Relaxed structures from a DFT study of an adlayer of CN on Al-terminated RuAl(100)

They can include metastable forms and reference structures, such as a clean host or a free molecule. Learned potentials proposed many of the starting structures, and made any amorphous part.

A slab (Al48CNRu36), relaxed in rev-vdW-DF2 with the first 48 atoms held:
86
Lattice="10.7907 0 0 -4.1503 9.9606 0 0 0 25" pbc="T T F"
Al 0 0 6
Al 4.15 0.83 6
Al 8.3 1.66 6
Al 1.66 2.49 6
Al 5.81 3.32 6
Al -0.83 4.15 6
Al 3.32 4.98 6
Al 7.471 5.81 6
Al 0.83 6.64 6
Al 4.98 7.471 6
Al -1.66 8.3 6
Al 2.49 9.131 6
Ru 2.075 0.415 7.496
Ru 6.225 1.245 7.496
Ru -0.415 2.075 7.496
Ru 3.735 2.905 7.496
Ru 7.886 3.735 7.496
Ru 1.245 4.565 7.496
Ru 5.395 5.395 7.496
Ru -1.245 6.225 7.496
Ru 2.905 7.056 7.496
Ru 7.055 7.886 7.496
Ru 0.415 8.716 7.496
Ru 4.565 9.546 7.496
Al 0 0 8.993
Al 4.15 0.83 8.993
Al 8.3 1.66 8.993
Al 1.66 2.49 8.993
Al 5.81 3.32 8.993
Al -0.83 4.15 8.993
Al 3.32 4.98 8.993
Al 7.471 5.81 8.993
Al 0.83 6.64 8.993
Al 4.98 7.471 8.993
Al -1.66 8.3 8.993
Al 2.49 9.131 8.993
Ru 2.075 0.415 10.489
Ru 6.225 1.245 10.489
Ru -0.415 2.075 10.489
Ru 3.735 2.905 10.489
Ru 7.886 3.735 10.489
Ru 1.245 4.565 10.489
Ru 5.395 5.395 10.489
Ru -1.245 6.225 10.489
Ru 2.905 7.056 10.489
Ru 7.055 7.886 10.489
Ru 0.415 8.716 10.489
Ru 4.565 9.546 10.489
Al 0.007 0.011 11.98
Al 4.136 0.828 11.973
Al 8.305 1.664 11.968
Al 1.655 2.483 11.978
Al 5.806 3.333 11.972
Al -0.827 4.137 11.973
Al 3.324 4.986 11.977
Al 7.467 5.806 11.968
Al 0.844 6.642 11.972
Al 4.974 7.461 11.977
Al -1.658 8.306 11.968
Al 2.488 9.126 11.968
Ru 6.214 1.252 13.515
Ru 3.733 2.907 13.53
Ru 7.885 3.736 13.526
Ru 1.248 4.563 13.53
Ru -1.234 6.217 13.515
Ru 7.044 7.894 13.486
Ru 0.416 8.715 13.525
Ru 4.578 9.538 13.486
Ru 2.054 0.406 13.565
Ru -0.415 2.052 13.566
Ru 5.394 5.419 13.561
Ru 2.928 7.063 13.561
Al 4.14 0.823 14.793
Al 8.291 1.636 14.777
Al 1.66 2.49 14.808
Al 5.812 3.331 14.792
Al -0.832 4.138 14.793
Al 3.321 4.982 14.81
Al 7.477 5.838 14.778
Al 0.84 6.646 14.791
Al -1.678 8.283 14.776
Al 2.513 9.147 14.777
Al 4.997 7.493 14.934
Al 6.631 9.945 14.953
C 5.664 8.488 16.663
N 6.298 9.441 16.974

A slab (Al48CNRu36), relaxed in rev-vdW-DF2 with the first 48 atoms held:
86
Lattice="10.7907 0 0 -4.1503 9.9606 0 0 0 25" pbc="T T F"
Al 0 0 6
Al 4.15 0.83 6
Al 8.3 1.66 6
Al 1.66 2.49 6
Al 5.81 3.32 6
Al -0.83 4.15 6
Al 3.32 4.98 6
Al 7.471 5.81 6
Al 0.83 6.64 6
Al 4.98 7.471 6
Al -1.66 8.3 6
Al 2.49 9.131 6
Ru 2.075 0.415 7.496
Ru 6.225 1.245 7.496
Ru -0.415 2.075 7.496
Ru 3.735 2.905 7.496
Ru 7.886 3.735 7.496
Ru 1.245 4.565 7.496
Ru 5.395 5.395 7.496
Ru -1.245 6.225 7.496
Ru 2.905 7.056 7.496
Ru 7.055 7.886 7.496
Ru 0.415 8.716 7.496
Ru 4.565 9.546 7.496
Al 0 0 8.993
Al 4.15 0.83 8.993
Al 8.3 1.66 8.993
Al 1.66 2.49 8.993
Al 5.81 3.32 8.993
Al -0.83 4.15 8.993
Al 3.32 4.98 8.993
Al 7.471 5.81 8.993
Al 0.83 6.64 8.993
Al 4.98 7.471 8.993
Al -1.66 8.3 8.993
Al 2.49 9.131 8.993
Ru 2.075 0.415 10.489
Ru 6.225 1.245 10.489
Ru -0.415 2.075 10.489
Ru 3.735 2.905 10.489
Ru 7.886 3.735 10.489
Ru 1.245 4.565 10.489
Ru 5.395 5.395 10.489
Ru -1.245 6.225 10.489
Ru 2.905 7.056 10.489
Ru 7.055 7.886 10.489
Ru 0.415 8.716 10.489
Ru 4.565 9.546 10.489
Al 4.163 0.826 11.957
Al 8.304 1.659 11.977
Al 1.652 2.5 11.957
Al 5.819 3.304 11.955
Al -0.833 4.151 11.975
Al 3.302 4.982 11.955
Al 7.485 5.815 11.983
Al 0.828 6.643 11.977
Al 4.979 7.486 11.983
Al -1.659 8.285 11.993
Al 2.491 9.128 11.975
Al 6.626 9.956 11.993
Ru 2.08 0.422 13.443
Ru 5.385 5.38 13.433
Ru 6.22 1.247 13.528
Ru -0.413 2.076 13.541
Ru 3.734 2.903 13.501
Ru 7.88 3.737 13.539
Ru 1.249 4.561 13.528
Ru 2.909 7.051 13.539
Ru 0.415 8.717 13.541
Ru -1.267 6.231 13.553
Ru 7.055 7.884 13.558
Ru 4.579 9.527 13.553
Al 4.122 0.833 14.776
Al 8.295 1.647 14.788
Al 1.674 2.465 14.777
Al 5.793 3.342 14.775
Al -0.827 4.162 14.794
Al 3.347 4.973 14.775
Al 0.82 6.631 14.788
Al 2.5 9.138 14.794
Al 0.002 0.083 14.943
Al 7.448 5.753 14.896
Al 4.936 7.428 14.895
Al -1.584 8.334 14.943
N 6.658 7.289 15.78
C -3.38 8.418 15.816

A slab (Al48CNRu36), relaxed in rev-vdW-DF2 with the first 48 atoms held:
86
Lattice="10.7907 0 0 -4.1503 9.9606 0 0 0 25" pbc="T T F"
Al 0 0 6
Al 4.15 0.83 6
Al 8.3 1.66 6
Al 1.66 2.49 6
Al 5.81 3.32 6
Al -0.83 4.15 6
Al 3.32 4.98 6
Al 7.471 5.81 6
Al 0.83 6.64 6
Al 4.98 7.471 6
Al -1.66 8.3 6
Al 2.49 9.131 6
Ru 2.075 0.415 7.496
Ru 6.225 1.245 7.496
Ru -0.415 2.075 7.496
Ru 3.735 2.905 7.496
Ru 7.886 3.735 7.496
Ru 1.245 4.565 7.496
Ru 5.395 5.395 7.496
Ru -1.245 6.225 7.496
Ru 2.905 7.056 7.496
Ru 7.055 7.886 7.496
Ru 0.415 8.716 7.496
Ru 4.565 9.546 7.496
Al 0 0 8.993
Al 4.15 0.83 8.993
Al 8.3 1.66 8.993
Al 1.66 2.49 8.993
Al 5.81 3.32 8.993
Al -0.83 4.15 8.993
Al 3.32 4.98 8.993
Al 7.471 5.81 8.993
Al 0.83 6.64 8.993
Al 4.98 7.471 8.993
Al -1.66 8.3 8.993
Al 2.49 9.131 8.993
Ru 2.075 0.415 10.489
Ru 6.225 1.245 10.489
Ru -0.415 2.075 10.489
Ru 3.735 2.905 10.489
Ru 7.886 3.735 10.489
Ru 1.245 4.565 10.489
Ru 5.395 5.395 10.489
Ru -1.245 6.225 10.489
Ru 2.905 7.056 10.489
Ru 7.055 7.886 10.489
Ru 0.415 8.716 10.489
Ru 4.565 9.546 10.489
Al 0.001 -0.001 11.969
Al 4.15 0.822 11.973
Al 8.301 1.66 11.968
Al 1.66 2.498 11.973
Al 5.809 3.321 11.969
Al -0.828 4.153 11.972
Al 3.321 4.979 11.973
Al 7.477 5.813 11.973
Al 0.83 6.64 11.985
Al 4.973 7.467 11.973
Al -1.661 8.301 11.973
Al 2.488 9.127 11.972
Ru 2.072 0.421 13.532
Ru 6.227 1.245 13.527
Ru -0.417 2.075 13.527
Ru 3.739 2.899 13.532
Ru 7.886 3.734 13.527
Ru 1.243 4.586 13.533
Ru 5.402 5.394 13.532
Ru -1.225 6.231 13.533
Ru 2.885 7.049 13.534
Ru 7.048 7.886 13.532
Ru 0.417 8.695 13.534
Ru 4.565 9.547 13.527
Al -0.001 0.001 14.798
Al 4.155 0.807 14.791
Al 8.3 1.66 14.798
Al 1.656 2.513 14.791
Al 5.811 3.32 14.798
Al -0.824 4.159 14.793
Al 3.317 4.982 14.794
Al 7.494 5.815 14.791
Al 4.957 7.465 14.791
Al -1.657 8.298 14.794
Al 2.484 9.122 14.792
Al 0.83 6.64 15.017
C 0.827 6.636 17.001
N 0.823 6.63 18.169

A slab (Al48C4N4Ru36), relaxed in rev-vdW-DF2 with the first 48 atoms held:
92
Lattice="10.7907 0 0 -4.1503 9.9606 0 0 0 25" pbc="T T F"
Al 0 0 6
Al 4.15 0.83 6
Al 8.3 1.66 6
Al 1.66 2.49 6
Al 5.81 3.32 6
Al -0.83 4.15 6
Al 3.32 4.98 6
Al 7.471 5.81 6
Al 0.83 6.64 6
Al 4.98 7.471 6
Al -1.66 8.3 6
Al 2.49 9.131 6
Ru 2.075 0.415 7.496
Ru 6.225 1.245 7.496
Ru -0.415 2.075 7.496
Ru 3.735 2.905 7.496
Ru 7.886 3.735 7.496
Ru 1.245 4.565 7.496
Ru 5.395 5.395 7.496
Ru -1.245 6.225 7.496
Ru 2.905 7.056 7.496
Ru 7.055 7.886 7.496
Ru 0.415 8.716 7.496
Ru 4.565 9.546 7.496
Al 0 0 8.993
Al 4.15 0.83 8.993
Al 8.3 1.66 8.993
Al 1.66 2.49 8.993
Al 5.81 3.32 8.993
Al -0.83 4.15 8.993
Al 3.32 4.98 8.993
Al 7.471 5.81 8.993
Al 0.83 6.64 8.993
Al 4.98 7.471 8.993
Al -1.66 8.3 8.993
Al 2.49 9.131 8.993
Ru 2.075 0.415 10.489
Ru 6.225 1.245 10.489
Ru -0.415 2.075 10.489
Ru 3.735 2.905 10.489
Ru 7.886 3.735 10.489
Ru 1.245 4.565 10.489
Ru 5.395 5.395 10.489
Ru -1.245 6.225 10.489
Ru 2.905 7.056 10.489
Ru 7.055 7.886 10.489
Ru 0.415 8.716 10.489
Ru 4.565 9.546 10.489
Al 0.03 0.02 11.993
Al 4.121 0.81 11.993
Al 8.318 1.687 11.969
Al 1.653 2.456 11.994
Al 5.818 3.354 11.994
Al -0.848 4.123 11.969
Al 3.35 5 11.993
Al 7.441 5.79 11.993
Al 0.847 6.667 11.969
Al 4.973 7.436 11.994
Al -1.653 8.335 11.994
Al 2.473 9.104 11.969
Ru 6.216 1.253 13.454
Ru 3.735 2.905 13.466
Ru 1.254 4.558 13.454
Ru -1.254 6.233 13.454
Ru 7.055 7.886 13.466
Ru 4.574 9.538 13.454
Ru -0.392 2.06 13.57
Ru 7.862 3.751 13.57
Ru 2.928 7.04 13.57
Ru 0.392 8.731 13.57
Ru 2.075 0.415 13.653
Ru 5.395 5.395 13.653
Al 8.298 1.647 14.753
Al -0.827 4.163 14.753
Al 0.827 6.628 14.753
Al 2.493 9.144 14.753
Al 4.16 0.851 14.933
Al 1.666 2.498 14.95
Al 3.31 4.96 14.933
Al 7.481 5.831 14.933
Al 6.631 9.94 14.933
Al 5.805 3.314 14.951
Al 4.985 7.477 14.951
Al -1.666 8.293 14.95
C 4.911 1.812 16.624
C 2.561 4 16.624
C -2.561 6.791 16.624
C 5.881 8.98 16.624
N 5.573 2.744 16.933
N 1.899 3.068 16.935
N -1.899 7.723 16.935
N 5.218 8.048 16.933

A slab (Al48C4N4Ru36), relaxed in rev-vdW-DF2 with the first 48 atoms held:
92
Lattice="10.7907 0 0 -4.1503 9.9606 0 0 0 25" pbc="T T F"
Al 0 0 6
Al 4.15 0.83 6
Al 8.3 1.66 6
Al 1.66 2.49 6
Al 5.81 3.32 6
Al -0.83 4.15 6
Al 3.32 4.98 6
Al 7.471 5.81 6
Al 0.83 6.64 6
Al 4.98 7.471 6
Al -1.66 8.3 6
Al 2.49 9.131 6
Ru 2.075 0.415 7.496
Ru 6.225 1.245 7.496
Ru -0.415 2.075 7.496
Ru 3.735 2.905 7.496
Ru 7.886 3.735 7.496
Ru 1.245 4.565 7.496
Ru 5.395 5.395 7.496
Ru -1.245 6.225 7.496
Ru 2.905 7.056 7.496
Ru 7.055 7.886 7.496
Ru 0.415 8.716 7.496
Ru 4.565 9.546 7.496
Al 0 0 8.993
Al 4.15 0.83 8.993
Al 8.3 1.66 8.993
Al 1.66 2.49 8.993
Al 5.81 3.32 8.993
Al -0.83 4.15 8.993
Al 3.32 4.98 8.993
Al 7.471 5.81 8.993
Al 0.83 6.64 8.993
Al 4.98 7.471 8.993
Al -1.66 8.3 8.993
Al 2.49 9.131 8.993
Ru 2.075 0.415 10.489
Ru 6.225 1.245 10.489
Ru -0.415 2.075 10.489
Ru 3.735 2.905 10.489
Ru 7.886 3.735 10.489
Ru 1.245 4.565 10.489
Ru 5.395 5.395 10.489
Ru -1.245 6.225 10.489
Ru 2.905 7.056 10.489
Ru 7.055 7.886 10.489
Ru 0.415 8.716 10.489
Ru 4.565 9.546 10.489
Al 4.176 0.856 11.991
Al 8.277 1.638 11.984
Al 1.684 2.512 11.984
Al 5.785 3.294 11.991
Al -0.819 4.18 11.986
Al 3.3 4.956 11.98
Al 7.484 5.842 11.988
Al 0.816 6.612 11.98
Al 4.995 7.499 11.98
Al -1.674 8.269 11.988
Al 2.511 9.155 11.98
Al 6.629 9.931 11.986
Ru 2.083 0.409 13.446
Ru -0.415 2.075 13.439
Ru 7.878 3.741 13.446
Ru 5.397 5.391 13.457
Ru 2.905 7.055 13.506
Ru 0.413 8.72 13.457
Ru 6.228 1.273 13.607
Ru 3.732 2.877 13.607
Ru 1.222 4.53 13.577
Ru -1.27 6.215 13.602
Ru 7.08 7.896 13.602
Ru 4.589 9.58 13.576
Al 3.321 4.972 14.778
Al 0.822 6.646 14.777
Al 4.988 7.464 14.777
Al 2.49 9.139 14.778
Al 0.019 0.011 14.927
Al 4.157 0.814 14.946
Al 8.311 1.694 14.914
Al 1.649 2.456 14.914
Al 5.804 3.336 14.945
Al -0.849 4.139 14.928
Al 7.45 5.801 14.926
Al -1.64 8.309 14.925
C 0.984 1.43 16.598
C 8.977 2.718 16.599
C 6.694 4.847 16.617
C -0.884 9.262 16.617
N 3.924 0.238 16.922
N 0.351 0.479 16.913
N -1.181 3.669 16.913
N 6.035 3.911 16.922

A slab (Al48C4N4Ru36), relaxed in rev-vdW-DF2 with the first 48 atoms held:
92
Lattice="10.7907 0 0 -4.1503 9.9606 0 0 0 25" pbc="T T F"
Al 0 0 6
Al 4.15 0.83 6
Al 8.3 1.66 6
Al 1.66 2.49 6
Al 5.81 3.32 6
Al -0.83 4.15 6
Al 3.32 4.98 6
Al 7.471 5.81 6
Al 0.83 6.64 6
Al 4.98 7.471 6
Al -1.66 8.3 6
Al 2.49 9.131 6
Ru 2.075 0.415 7.496
Ru 6.225 1.245 7.496
Ru -0.415 2.075 7.496
Ru 3.735 2.905 7.496
Ru 7.886 3.735 7.496
Ru 1.245 4.565 7.496
Ru 5.395 5.395 7.496
Ru -1.245 6.225 7.496
Ru 2.905 7.056 7.496
Ru 7.055 7.886 7.496
Ru 0.415 8.716 7.496
Ru 4.565 9.546 7.496
Al 0 0 8.993
Al 4.15 0.83 8.993
Al 8.3 1.66 8.993
Al 1.66 2.49 8.993
Al 5.81 3.32 8.993
Al -0.83 4.15 8.993
Al 3.32 4.98 8.993
Al 7.471 5.81 8.993
Al 0.83 6.64 8.993
Al 4.98 7.471 8.993
Al -1.66 8.3 8.993
Al 2.49 9.131 8.993
Ru 2.075 0.415 10.489
Ru 6.225 1.245 10.489
Ru -0.415 2.075 10.489
Ru 3.735 2.905 10.489
Ru 7.886 3.735 10.489
Ru 1.245 4.565 10.489
Ru 5.395 5.395 10.489
Ru -1.245 6.225 10.489
Ru 2.905 7.056 10.489
Ru 7.055 7.886 10.489
Ru 0.415 8.716 10.489
Ru 4.565 9.546 10.489
Al 0.018 0.026 11.968
Al 4.143 0.795 11.994
Al 8.308 1.695 11.994
Al 1.643 2.464 11.968
Al 5.84 3.34 11.993
Al -0.86 4.13 11.995
Al 3.338 5.007 11.97
Al 7.463 5.776 11.993
Al 0.838 6.675 11.993
Al 4.963 7.443 11.97
Al -1.631 8.321 11.994
Al 2.461 9.111 11.993
Ru 6.225 1.245 13.466
Ru 3.745 2.898 13.455
Ru 1.234 4.571 13.454
Ru -1.245 6.226 13.466
Ru 7.066 7.88 13.455
Ru 4.556 9.553 13.454
Ru 2.098 0.4 13.57
Ru -0.438 2.09 13.57
Ru 5.419 5.38 13.57
Ru 2.882 7.071 13.57
Ru 7.886 3.735 13.653
Ru 0.415 8.716 13.653
Al 1.665 2.498 14.752
Al 3.311 4.968 14.755
Al 4.988 7.484 14.755
Al 6.635 9.952 14.752
Al 5.802 3.302 14.934
Al 7.484 5.824 14.935
Al 0.817 6.626 14.934
Al 2.498 9.149 14.934
Al 4.156 0.84 14.951
Al 8.294 1.65 14.95
Al -0.823 4.159 14.95
Al -1.667 8.292 14.951
C 7.398 0.148 16.626
C 5.052 2.341 16.626
C 0.219 5.566 16.626
C -2.709 6.887 16.627
N 8.059 1.083 16.93
N 4.39 1.407 16.929
N -0.39 4.596 16.929
N -2.1 7.857 16.928

A slab (Al48C4N4Ru36), relaxed in rev-vdW-DF2 with the first 48 atoms held:
92
Lattice="10.7907 0 0 -4.1503 9.9606 0 0 0 25" pbc="T T F"
Al 0 0 6
Al 4.15 0.83 6
Al 8.3 1.66 6
Al 1.66 2.49 6
Al 5.81 3.32 6
Al -0.83 4.15 6
Al 3.32 4.98 6
Al 7.471 5.81 6
Al 0.83 6.64 6
Al 4.98 7.471 6
Al -1.66 8.3 6
Al 2.49 9.131 6
Ru 2.075 0.415 7.496
Ru 6.225 1.245 7.496
Ru -0.415 2.075 7.496
Ru 3.735 2.905 7.496
Ru 7.886 3.735 7.496
Ru 1.245 4.565 7.496
Ru 5.395 5.395 7.496
Ru -1.245 6.225 7.496
Ru 2.905 7.056 7.496
Ru 7.055 7.886 7.496
Ru 0.415 8.716 7.496
Ru 4.565 9.546 7.496
Al 0 0 8.993
Al 4.15 0.83 8.993
Al 8.3 1.66 8.993
Al 1.66 2.49 8.993
Al 5.81 3.32 8.993
Al -0.83 4.15 8.993
Al 3.32 4.98 8.993
Al 7.471 5.81 8.993
Al 0.83 6.64 8.993
Al 4.98 7.471 8.993
Al -1.66 8.3 8.993
Al 2.49 9.131 8.993
Ru 2.075 0.415 10.489
Ru 6.225 1.245 10.489
Ru -0.415 2.075 10.489
Ru 3.735 2.905 10.489
Ru 7.886 3.735 10.489
Ru 1.245 4.565 10.489
Ru 5.395 5.395 10.489
Ru -1.245 6.225 10.489
Ru 2.905 7.056 10.489
Ru 7.055 7.886 10.489
Ru 0.415 8.716 10.489
Ru 4.565 9.546 10.489
Al 4.164 0.859 11.979
Al 8.287 1.626 11.989
Al 1.68 2.514 11.979
Al 5.799 3.29 11.985
Al -0.806 4.175 11.99
Al 3.296 4.959 11.984
Al 7.495 5.832 11.985
Al 0.806 6.614 11.989
Al 4.991 7.502 11.987
Al -1.681 8.276 11.98
Al 2.505 9.163 11.99
Al 6.625 9.932 11.981
Ru 7.892 3.728 13.445
Ru 5.395 5.395 13.439
Ru 2.899 7.063 13.448
Ru 2.075 0.413 13.506
Ru -0.418 2.078 13.457
Ru 0.419 8.712 13.456
Ru 6.25 1.257 13.604
Ru 3.758 2.942 13.576
Ru 1.247 4.591 13.603
Ru -1.245 6.197 13.606
Ru 7.033 7.85 13.578
Ru 4.539 9.534 13.61
Al 10.782 0.005 14.78
Al 4.155 0.829 14.772
Al 1.659 2.495 14.776
Al -1.655 8.291 14.781
Al 8.323 1.672 14.929
Al 5.829 3.329 14.93
Al -0.824 4.134 14.942
Al 3.327 5.016 14.912
Al 7.461 5.775 14.91
Al 0.837 6.662 14.924
Al 4.964 7.46 14.932
Al 2.47 9.136 14.949
C 9.082 2.631 16.617
C 6.799 4.751 16.596
C 3.999 6.03 16.598
C 1.405 7.732 16.62
N -1.051 3.567 16.927
N 6.163 3.802 16.91
N 4.646 6.972 16.909
N 1.995 8.714 16.922

A slab (Al48C6N6Ru36), relaxed in rev-vdW-DF2 with the first 48 atoms held:
96
Lattice="10.7907 0 0 -4.1503 9.9606 0 0 0 25" pbc="T T F"
Al 0 0 6
Al 4.15 0.83 6
Al 8.3 1.66 6
Al 1.66 2.49 6
Al 5.81 3.32 6
Al -0.83 4.15 6
Al 3.32 4.98 6
Al 7.471 5.81 6
Al 0.83 6.64 6
Al 4.98 7.471 6
Al -1.66 8.3 6
Al 2.49 9.131 6
Ru 2.075 0.415 7.496
Ru 6.225 1.245 7.496
Ru -0.415 2.075 7.496
Ru 3.735 2.905 7.496
Ru 7.886 3.735 7.496
Ru 1.245 4.565 7.496
Ru 5.395 5.395 7.496
Ru -1.245 6.225 7.496
Ru 2.905 7.056 7.496
Ru 7.055 7.886 7.496
Ru 0.415 8.716 7.496
Ru 4.565 9.546 7.496
Al 0 0 8.993
Al 4.15 0.83 8.993
Al 8.3 1.66 8.993
Al 1.66 2.49 8.993
Al 5.81 3.32 8.993
Al -0.83 4.15 8.993
Al 3.32 4.98 8.993
Al 7.471 5.81 8.993
Al 0.83 6.64 8.993
Al 4.98 7.471 8.993
Al -1.66 8.3 8.993
Al 2.49 9.131 8.993
Ru 2.075 0.415 10.489
Ru 6.225 1.245 10.489
Ru -0.415 2.075 10.489
Ru 3.735 2.905 10.489
Ru 7.886 3.735 10.489
Ru 1.245 4.565 10.489
Ru 5.395 5.395 10.489
Ru -1.245 6.225 10.489
Ru 2.905 7.056 10.489
Ru 7.055 7.886 10.489
Ru 0.415 8.716 10.489
Ru 4.565 9.546 10.489
Al 0.025 0.038 11.991
Al 4.124 0.791 11.994
Al 8.327 1.699 11.994
Al 1.635 2.452 11.991
Al 5.836 3.358 11.991
Al -0.856 4.111 11.995
Al 3.346 5.019 11.994
Al 7.445 5.772 11.991
Al 0.855 6.678 11.991
Al 4.954 7.432 11.995
Al -1.634 8.339 11.994
Al 2.465 9.093 11.991
Ru 6.225 1.245 13.424
Ru 3.735 2.905 13.425
Ru 1.245 4.565 13.424
Ru -1.245 6.226 13.424
Ru 7.055 7.885 13.425
Ru 4.565 9.546 13.424
Ru 2.073 0.416 13.612
Ru -0.413 2.074 13.613
Ru 7.883 3.737 13.612
Ru 5.397 5.394 13.613
Ru 2.903 7.057 13.612
Ru 0.417 8.714 13.612
Al 4.151 0.832 14.925
Al 8.299 1.66 14.926
Al 1.668 2.502 14.914
Al 5.802 3.308 14.914
Al -0.831 4.151 14.927
Al 3.319 4.98 14.927
Al 7.478 5.822 14.914
Al 0.822 6.629 14.914
Al 4.98 7.471 14.927
Al -1.661 8.3 14.927
Al 2.498 9.143 14.914
Al 6.633 9.949 14.914
C 7.336 0.215 16.578
C 5.112 2.276 16.578
C 2.355 3.535 16.578
C 0.133 5.596 16.577
C -2.625 6.856 16.577
C 5.943 8.916 16.578
N 7.97 1.165 16.887
N 4.479 1.326 16.888
N 2.989 4.487 16.887
N -0.502 4.645 16.886
N -1.992 7.807 16.887
N 5.309 7.966 16.886

A slab (Al48C6N6Ru36), relaxed in rev-vdW-DF2 with the first 48 atoms held:
96
Lattice="10.7907 0 0 -4.1503 9.9606 0 0 0 25" pbc="T T F"
Al 0 0 6
Al 4.15 0.83 6
Al 8.3 1.66 6
Al 1.66 2.49 6
Al 5.81 3.32 6
Al -0.83 4.15 6
Al 3.32 4.98 6
Al 7.471 5.81 6
Al 0.83 6.64 6
Al 4.98 7.471 6
Al -1.66 8.3 6
Al 2.49 9.131 6
Ru 2.075 0.415 7.496
Ru 6.225 1.245 7.496
Ru -0.415 2.075 7.496
Ru 3.735 2.905 7.496
Ru 7.886 3.735 7.496
Ru 1.245 4.565 7.496
Ru 5.395 5.395 7.496
Ru -1.245 6.225 7.496
Ru 2.905 7.056 7.496
Ru 7.055 7.886 7.496
Ru 0.415 8.716 7.496
Ru 4.565 9.546 7.496
Al 0 0 8.993
Al 4.15 0.83 8.993
Al 8.3 1.66 8.993
Al 1.66 2.49 8.993
Al 5.81 3.32 8.993
Al -0.83 4.15 8.993
Al 3.32 4.98 8.993
Al 7.471 5.81 8.993
Al 0.83 6.64 8.993
Al 4.98 7.471 8.993
Al -1.66 8.3 8.993
Al 2.49 9.131 8.993
Ru 2.075 0.415 10.489
Ru 6.225 1.245 10.489
Ru -0.415 2.075 10.489
Ru 3.735 2.905 10.489
Ru 7.886 3.735 10.489
Ru 1.245 4.565 10.489
Ru 5.395 5.395 10.489
Ru -1.245 6.225 10.489
Ru 2.905 7.056 10.489
Ru 7.055 7.886 10.489
Ru 0.415 8.716 10.489
Ru 4.565 9.546 10.489
Al 0.026 0.038 11.992
Al 4.127 0.79 11.992
Al 8.326 1.698 11.993
Al 1.635 2.452 11.993
Al 5.836 3.358 11.993
Al -0.857 4.112 11.992
Al 3.346 5.018 11.992
Al 7.447 5.77 11.992
Al 0.856 6.679 11.993
Al 4.955 7.432 11.993
Al -1.634 8.339 11.993
Al 2.463 9.093 11.992
Ru 6.229 1.249 13.426
Ru 3.736 2.902 13.423
Ru 1.244 4.564 13.423
Ru -1.242 6.229 13.426
Ru 7.056 7.882 13.423
Ru 4.564 9.544 13.423
Ru 2.077 0.414 13.611
Ru -0.415 2.075 13.611
Ru 7.885 3.733 13.614
Ru 5.397 5.395 13.611
Ru 2.906 7.056 13.612
Ru 0.414 8.713 13.614
Al 4.165 0.84 14.91
Al 8.306 1.659 14.932
Al 1.658 2.485 14.929
Al 5.81 3.324 14.932
Al -0.825 4.166 14.91
Al 3.31 4.963 14.907
Al 7.486 5.82 14.91
Al 0.836 6.64 14.932
Al 4.978 7.464 14.93
Al -1.661 8.304 14.931
Al 2.496 9.148 14.91
Al 6.631 9.944 14.906
C 7.344 0.201 16.579
C 4.841 1.871 16.578
C 2.627 3.93 16.573
C -0.126 5.182 16.577
C -2.63 6.851 16.578
C 5.947 8.911 16.573
N 8.003 1.134 16.889
N 5.452 2.836 16.887
N 1.995 2.98 16.889
N 0.532 6.115 16.887
N -2.019 7.816 16.888
N 5.316 7.96 16.887

A slab (Al48C6N6Ru36), relaxed in rev-vdW-DF2 with the first 48 atoms held:
96
Lattice="10.7907 0 0 -4.1503 9.9606 0 0 0 25" pbc="T T F"
Al 0 0 6
Al 4.15 0.83 6
Al 8.3 1.66 6
Al 1.66 2.49 6
Al 5.81 3.32 6
Al -0.83 4.15 6
Al 3.32 4.98 6
Al 7.471 5.81 6
Al 0.83 6.64 6
Al 4.98 7.471 6
Al -1.66 8.3 6
Al 2.49 9.131 6
Ru 2.075 0.415 7.496
Ru 6.225 1.245 7.496
Ru -0.415 2.075 7.496
Ru 3.735 2.905 7.496
Ru 7.886 3.735 7.496
Ru 1.245 4.565 7.496
Ru 5.395 5.395 7.496
Ru -1.245 6.225 7.496
Ru 2.905 7.056 7.496
Ru 7.055 7.886 7.496
Ru 0.415 8.716 7.496
Ru 4.565 9.546 7.496
Al 0 0 8.993
Al 4.15 0.83 8.993
Al 8.3 1.66 8.993
Al 1.66 2.49 8.993
Al 5.81 3.32 8.993
Al -0.83 4.15 8.993
Al 3.32 4.98 8.993
Al 7.471 5.81 8.993
Al 0.83 6.64 8.993
Al 4.98 7.471 8.993
Al -1.66 8.3 8.993
Al 2.49 9.131 8.993
Ru 2.075 0.415 10.489
Ru 6.225 1.245 10.489
Ru -0.415 2.075 10.489
Ru 3.735 2.905 10.489
Ru 7.886 3.735 10.489
Ru 1.245 4.565 10.489
Ru 5.395 5.395 10.489
Ru -1.245 6.225 10.489
Ru 2.905 7.056 10.489
Ru 7.055 7.886 10.489
Ru 0.415 8.716 10.489
Ru 4.565 9.546 10.489
Al 0.026 0.038 11.991
Al 4.124 0.79 11.994
Al 8.326 1.698 11.993
Al 1.633 2.454 11.991
Al 5.836 3.358 11.991
Al -0.855 4.112 11.993
Al 3.346 5.019 11.995
Al 7.447 5.771 11.991
Al 0.856 6.679 11.993
Al 4.954 7.431 11.994
Al -1.634 8.339 11.995
Al 2.464 9.091 11.992
Ru 6.225 1.244 13.423
Ru 3.734 2.903 13.424
Ru 1.247 4.569 13.427
Ru -1.241 6.228 13.427
Ru 7.054 7.883 13.423
Ru 4.565 9.544 13.423
Ru 2.073 0.417 13.612
Ru -0.415 2.073 13.612
Ru 7.885 3.735 13.612
Ru 5.399 5.394 13.611
Ru 2.904 7.055 13.615
Ru 0.416 8.713 13.615
Al 4.151 0.827 14.928
Al 8.3 1.658 14.925
Al 1.663 2.502 14.912
Al 5.802 3.305 14.91
Al -0.821 4.162 14.906
Al 3.326 4.978 14.929
Al 7.482 5.817 14.913
Al 0.834 6.646 14.941
Al 4.979 7.47 14.928
Al -1.664 8.303 14.929
Al 2.501 9.146 14.913
Al 6.631 9.947 14.911
C 7.342 0.217 16.578
C 5.123 2.266 16.575
C 2.369 3.518 16.576
C -0.144 5.175 16.582
C -2.641 6.856 16.576
C 5.938 8.919 16.576
N 7.975 1.167 16.892
N 4.488 1.316 16.885
N 3.03 4.452 16.881
N 0.489 6.126 16.886
N -2.034 7.824 16.882
N 5.304 7.968 16.886
